Relaxed crystal structures

Sr7Pd17 (P-43m), relaxed in r2SCAN:
{"group": "P-43m", "cell": {"a": 7.789}, "sites": [["Sr", "3c", 0, 0.5, 0.5], ["Sr", "4e", 0.2302, 0.2302, 0.2302], ["Pd", "1a", 0, 0, 0], ["Pd", "4e", 0.6243, 0.6243, 0.6243], ["Pd", "12i", 0.1252, 0.1252, 0.6258]]}

Sr4Ca3Pd17 (P-43m), relaxed in r2SCAN:
{"group": "P-43m", "cell": {"a": 7.717}, "sites": [["Ca", "3c", 0, 0.5, 0.5], ["Sr", "4e", 0.2333, 0.2333, 0.2333], ["Pd", "1a", 0, 0, 0], ["Pd", "4e", 0.6242, 0.6242, 0.6242], ["Pd", "12i", 0.1267, 0.1267, 0.6239]]}

Sr7Pd5Pt12 (P-43m), relaxed in r2SCAN:
{"group": "P-43m", "cell": {"a": 7.765}, "sites": [["Sr", "3c", 0, 0.5, 0.5], ["Sr", "4e", 0.2359, 0.2359, 0.2359], ["Pd", "1a", 0, 0, 0], ["Pd", "4e", 0.6246, 0.6246, 0.6246], ["Pt", "12i", 0.1241, 0.1241, 0.6281]]}

Sr6LaPd17 (R3m), relaxed in r2SCAN:
{"group": "R3m", "cell": {"a": 11.01, "c": 13.555}, "sites": [["La", "3a", 0, 0, 0.2286], ["Sr", "9b", -0.1514, 0.1514, -0.0767], ["Sr", "9b", 0.1686, -0.1686, 0.334], ["Pd", "3a", 0, 0, 0.0216], ["Pd", "3a", 0, 0, 0.6227], ["Pd", "9b", -0.0825, 0.0825, 0.4571], ["Pd", "9b", 0.1677, -0.1677, -0.0413], ["Pd", "9b", 0.0834, -0.0834, -0.2099], ["Pd", "18c", 0.0012, -0.2473, 0.1255]]}

Sr5La2Pd17 (Cmm2), relaxed in r2SCAN:
{"group": "Cmm2", "cell": {"a": 11.045, "b": 11.018, "c": 7.791}, "sites": [["La", "4d", 0.2225, 0, 0.231], ["Sr", "4e", 0, 0.2286, 0.7808], ["Sr", "2b", 0, 0.5, 0.0061], ["Sr", "4c", 0.25, 0.25, 0.5137], ["Pd", "2a", 0, 0, 0.0227], ["Pd", "4d", 0.6245, 0, 0.6317], ["Pd", "4e", 0, 0.6228, 0.3844], ["Pd", "4d", 0.1265, 0, 0.6319], ["Pd", "4e", 0, 0.1248, 0.3809], ["Pd", "8f", 0.1253, 0.2505, 0.1379], ["Pd", "8f", 0.2491, 0.1232, 0.887]]}

Sr4La3Pd17 (P-43m), relaxed in r2SCAN:
{"group": "P-43m", "cell": {"a": 7.787}, "sites": [["La", "3c", 0, 0.5, 0.5], ["Sr", "4e", 0.2249, 0.2249, 0.2249], ["Pd", "1a", 0, 0, 0], ["Pd", "4e", 0.6233, 0.6233, 0.6233], ["Pd", "12i", 0.1279, 0.1279, 0.6221]]}

Sr5Y2Pd17 (Cmm2), relaxed in r2SCAN:
{"group": "Cmm2", "cell": {"a": 10.996, "b": 10.939, "c": 7.749}, "sites": [["Y", "4d", 0.2163, 0, 0.224], ["Sr", "4e", 0, 0.2289, 0.7783], ["Sr", "2b", 0, 0.5, 0.0092], ["Sr", "4c", 0.25, 0.25, 0.5076], ["Pd", "2a", 0, 0, 0.0238], ["Pd", "4d", 0.6248, 0, 0.6296], ["Pd", "4e", 0, 0.6225, 0.3817], ["Pd", "4d", 0.128, 0, 0.6247], ["Pd", "4e", 0, 0.1234, 0.3748], ["Pd", "8f", 0.1265, 0.2508, 0.1374], ["Pd", "8f", 0.2483, 0.1224, 0.8875]]}

Sr6YPd17 (R3m), relaxed in r2SCAN:
{"group": "R3m", "cell": {"a": 10.972, "c": 13.529}, "sites": [["Y", "3a", 0, 0, 0.2245], ["Sr", "9b", -0.1516, 0.1516, -0.0764], ["Sr", "9b", 0.1674, -0.1674, 0.3337], ["Pd", "3a", 0, 0, 0.0217], ["Pd", "3a", 0, 0, 0.6231], ["Pd", "9b", -0.0823, 0.0823, 0.4569], ["Pd", "9b", 0.1697, -0.1697, -0.0412], ["Pd", "9b", 0.0837, -0.0837, -0.2094], ["Pd", "18c", 0.0015, -0.245, 0.126]]}

Sr5La2Pd17 (P3m1), relaxed in r2SCAN:
{"group": "P3m1", "cell": {"a": 5.476, "c": 18.204}, "sites": [["La", "1a", 0, 0, 0], ["La", "1a", 0, 0, 0.2114], ["Sr", "1b", "1/3", "2/3", 0.2905], ["Sr", "1b", "1/3", "2/3", 0.4759], ["Sr", "1c", "2/3", "1/3", 0.5401], ["Sr", "1c", "2/3", "1/3", 0.7276], ["Sr", "1a", 0, 0, 0.7969], ["Pd", "1b", "1/3", "2/3", 0.0098], ["Pd", "1c", "2/3", "1/3", 0.0078], ["Pd", "1c", "2/3", "1/3", 0.257], ["Pd", "1a", 0, 0, 0.5067], ["Pd", "1b", "1/3", "2/3", 0.7585], ["Pd", "3d", 0.4996, 0.5004, 0.1325], ["Pd", "3d", 0.8343, 0.1657, 0.3802], ["Pd", "3d", 0.1664, 0.8336, 0.6331], ["Pd", "3d", 0.4999, 0.5001, 0.8848]]}

Sr5La2Pd17 (P-3m1), relaxed in r2SCAN:
{"group": "P-3m1", "cell": {"a": 5.488, "c": 18.148}, "sites": [["Sr", "1a", 0, 0, 0], ["La", "2c", 0, 0, 0.2041], ["Sr", "2d", "1/3", "2/3", 0.2825], ["Sr", "2d", "1/3", "2/3", 0.4685], ["Pd", "2d", "1/3", "2/3", 0.0009], ["Pd", "2d", "1/3", "2/3", 0.7502], ["Pd", "1b", 0, 0, 0.5], ["Pd", "6i", 0.4995, 0.5005, 0.1251], ["Pd", "6i", 0.8343, 0.1657, 0.3732]]}
